Relaxed structures from a DFT study of atomic Cl adsorbed on Mo(110) precovered with 23.2 B per nm²

They can include metastable forms and reference structures, such as a clean host or a free molecule. Learned potentials proposed many of the starting structures, and made any amorphous part.

A slab (B26ClMo64), relaxed in rev-vdW-DF2 with the first 32 atoms held:
91
Lattice="10.9074 0 0 -3.6358 10.2836 0 0 0 22.5" pbc="T T F"
Mo 0 0 6
Mo 2.727 0 6
Mo 5.454 0 6
Mo 8.181 0 6
Mo -0.909 2.571 6
Mo 1.818 2.571 6
Mo 4.545 2.571 6
Mo 7.272 2.571 6
Mo -1.818 5.142 6
Mo 0.909 5.142 6
Mo 3.636 5.142 6
Mo 6.363 5.142 6
Mo -2.727 7.713 6
Mo 0 7.713 6
Mo 2.727 7.713 6
Mo 5.454 7.713 6
Mo 0.909 1.285 8.226
Mo 3.636 1.285 8.226
Mo 6.363 1.285 8.226
Mo 9.089 1.285 8.226
Mo 0 3.856 8.226
Mo 2.727 3.856 8.226
Mo 5.454 3.856 8.226
Mo 8.181 3.856 8.226
Mo -0.909 6.427 8.226
Mo 1.818 6.427 8.226
Mo 4.545 6.427 8.226
Mo 7.272 6.427 8.226
Mo -1.818 8.998 8.226
Mo 0.909 8.998 8.226
Mo 3.636 8.998 8.226
Mo 6.363 8.998 8.226
Mo 4.555 2.595 10.316
Mo 6.344 5.124 10.316
Mo -2.712 7.73 10.318
Mo -0.92 10.264 10.318
Mo 10.894 0.01 10.524
Mo 1.757 2.604 10.467
Mo 7.291 2.558 10.524
Mo -1.773 5.088 10.47
Mo 3.572 5.187 10.487
Mo 0.053 7.675 10.482
Mo 5.402 7.759 10.467
Mo 1.884 10.259 10.47
Mo 8.193 0.011 10.592
Mo 9.992 2.556 10.592
Mo 0.897 5.127 10.552
Mo 2.737 7.73 10.552
Mo 3.637 1.299 12.28
Mo 7.26 6.422 12.28
Mo 5.322 3.95 12.495
Mo -1.666 8.891 12.51
Mo 1.019 1.185 12.812
Mo 6.263 1.39 12.824
Mo 2.777 3.75 12.809
Mo 8.049 3.915 12.824
Mo -1.084 6.406 12.798
Mo 4.662 6.416 12.809
Mo 6.494 8.928 12.812
Mo 0.871 9.171 12.798
Mo -0.016 3.812 12.863
Mo 1.732 6.488 12.855
Mo 3.673 9.028 12.863
Mo 9.096 1.281 12.957
B 2.717 0.118 14.062
B 4.567 2.462 14.071
B 6.473 5.157 14.071
B 8.066 7.683 14.062
B 6.298 3.259 14.335
B 3.136 5.496 14.29
B -2.661 9.595 14.327
B 4.382 0.716 14.397
B 2.893 1.869 14.401
B 0.214 5.565 14.442
B 8.058 5.914 14.397
B 6.474 6.934 14.401
B 2.096 8.227 14.442
B 10.519 0.275 14.524
B 7.67 2.29 14.526
B 1.42 2.836 14.521
B 1.628 4.666 14.541
B -1.429 4.837 14.504
B 3.415 7.194 14.541
B 0.374 7.449 14.478
B 5.072 8 14.521
B 2.235 10.019 14.504
B 7.483 0.478 14.567
B -0.196 2.091 14.567
B 9.316 3.07 14.567
B 5.235 9.771 14.567
Cl -0.137 7.81 16.155

A slab (B26ClMo64), relaxed in rev-vdW-DF2 with the first 32 atoms held:
91
Lattice="10.9074 0 0 -3.6358 10.2836 0 0 0 22.5" pbc="T T F"
Mo 0 0 6
Mo 2.727 0 6
Mo 5.454 0 6
Mo 8.181 0 6
Mo -0.909 2.571 6
Mo 1.818 2.571 6
Mo 4.545 2.571 6
Mo 7.272 2.571 6
Mo -1.818 5.142 6
Mo 0.909 5.142 6
Mo 3.636 5.142 6
Mo 6.363 5.142 6
Mo -2.727 7.713 6
Mo 0 7.713 6
Mo 2.727 7.713 6
Mo 5.454 7.713 6
Mo 0.909 1.285 8.226
Mo 3.636 1.285 8.226
Mo 6.363 1.285 8.226
Mo 9.089 1.285 8.226
Mo 0 3.856 8.226
Mo 2.727 3.856 8.226
Mo 5.454 3.856 8.226
Mo 8.181 3.856 8.226
Mo -0.909 6.427 8.226
Mo 1.818 6.427 8.226
Mo 4.545 6.427 8.226
Mo 7.272 6.427 8.226
Mo -1.818 8.998 8.226
Mo 0.909 8.998 8.226
Mo 3.636 8.998 8.226
Mo 6.363 8.998 8.226
Mo 4.557 2.588 10.328
Mo 6.351 5.125 10.328
Mo -2.708 7.735 10.301
Mo -0.924 10.259 10.301
Mo 10.884 0.017 10.521
Mo 1.753 2.601 10.469
Mo 7.284 2.562 10.549
Mo -1.77 5.086 10.478
Mo 0.893 5.117 10.533
Mo 3.596 5.17 10.493
Mo 0.054 7.674 10.473
Mo 2.745 7.736 10.533
Mo 5.404 7.763 10.469
Mo 1.887 10.258 10.478
Mo 8.183 0.014 10.592
Mo 9.986 2.564 10.592
Mo 3.604 1.241 12.252
Mo 7.303 6.473 12.252
Mo -1.683 8.903 12.479
Mo 5.332 3.942 12.558
Mo 1.817 6.428 12.679
Mo 1.006 1.188 12.813
Mo 2.785 3.714 12.84
Mo -1.039 6.432 12.818
Mo 4.699 6.42 12.841
Mo 6.487 8.94 12.812
Mo 0.861 9.12 12.818
Mo 9.102 1.277 12.909
Mo 6.238 1.417 12.907
Mo -0.016 3.839 12.884
Mo 8.015 3.93 12.907
Mo 3.647 9.019 12.884
B 4.474 2.425 13.995
B 6.476 5.258 13.995
B 2.685 0.095 14.065
B 8.077 7.721 14.066
B 3.126 5.502 14.246
B 0.522 7.344 14.283
B -2.663 9.595 14.321
B 4.355 0.691 14.377
B 2.856 1.839 14.367
B 7.728 2.248 14.431
B 8.071 5.948 14.376
B 6.49 6.979 14.367
B 10.509 0.282 14.527
B 1.402 2.842 14.499
B 1.614 4.685 14.521
B -1.421 4.869 14.518
B 3.393 7.201 14.52
B 5.06 8.015 14.499
B 2.207 10.001 14.518
B 7.479 0.462 14.574
B -0.202 2.094 14.579
B 9.329 3.078 14.574
B 6.279 3.274 14.558
B 0.229 5.658 14.553
B 2.014 8.182 14.553
B 5.231 9.777 14.579
Cl 5.873 3.561 16.302

A slab (B26ClMo64), relaxed in rev-vdW-DF2 with the first 32 atoms held:
91
Lattice="10.9074 0 0 -3.6358 10.2836 0 0 0 22.5" pbc="T T F"
Mo 0 0 6
Mo 2.727 0 6
Mo 5.454 0 6
Mo 8.181 0 6
Mo -0.909 2.571 6
Mo 1.818 2.571 6
Mo 4.545 2.571 6
Mo 7.272 2.571 6
Mo -1.818 5.142 6
Mo 0.909 5.142 6
Mo 3.636 5.142 6
Mo 6.363 5.142 6
Mo -2.727 7.713 6
Mo 0 7.713 6
Mo 2.727 7.713 6
Mo 5.454 7.713 6
Mo 0.909 1.285 8.226
Mo 3.636 1.285 8.226
Mo 6.363 1.285 8.226
Mo 9.089 1.285 8.226
Mo 0 3.856 8.226
Mo 2.727 3.856 8.226
Mo 5.454 3.856 8.226
Mo 8.181 3.856 8.226
Mo -0.909 6.427 8.226
Mo 1.818 6.427 8.226
Mo 4.545 6.427 8.226
Mo 7.272 6.427 8.226
Mo -1.818 8.998 8.226
Mo 0.909 8.998 8.226
Mo 3.636 8.998 8.226
Mo 6.363 8.998 8.226
Mo 4.553 2.6 10.306
Mo 6.35 5.13 10.318
Mo -2.713 7.725 10.322
Mo -0.932 10.261 10.321
Mo 10.899 0.008 10.529
Mo 1.752 2.599 10.501
Mo 7.291 2.56 10.513
Mo -1.763 5.089 10.472
Mo 0.893 5.111 10.545
Mo 3.584 5.179 10.481
Mo 0.043 7.68 10.47
Mo 2.745 7.74 10.528
Mo 5.402 7.76 10.467
Mo 1.886 10.254 10.467
Mo 8.191 0.015 10.59
Mo 9.996 2.557 10.611
Mo 3.659 1.294 12.255
Mo 7.267 6.427 12.291
Mo 5.329 3.943 12.482
Mo -1.677 8.905 12.518
Mo 1.82 6.465 12.663
Mo 6.266 1.383 12.807
Mo 8.061 3.91 12.803
Mo -1.059 6.419 12.798
Mo 4.677 6.405 12.822
Mo 6.483 8.942 12.778
Mo 0.861 9.14 12.807
Mo 1.045 1.198 12.933
Mo 9.067 1.263 12.906
Mo 2.784 3.724 12.893
Mo 3.645 9 12.913
Mo 0 3.827 13
B 2.759 0.106 14.04
B 4.584 2.465 14.061
B 6.474 5.145 14.066
B 8.046 7.704 14.091
B 2.937 1.84 14.32
B 6.303 3.26 14.324
B 3.122 5.534 14.264
B 0.495 7.37 14.273
B -2.711 9.544 14.342
B 4.406 0.711 14.379
B 8.045 5.921 14.423
B 6.463 6.923 14.41
B 10.478 0.255 14.533
B -0.298 2.05 14.504
B 7.664 2.283 14.539
B 1.604 4.784 14.47
B -1.47 4.869 14.521
B 0.204 5.699 14.528
B 3.381 7.209 14.516
B 5.077 7.995 14.503
B 2.003 8.182 14.524
B 2.226 10.02 14.496
B 7.473 0.474 14.563
B 9.277 3.076 14.581
B 5.223 9.759 14.567
B 1.452 2.829 14.714
Cl 1.433 2.886 16.549
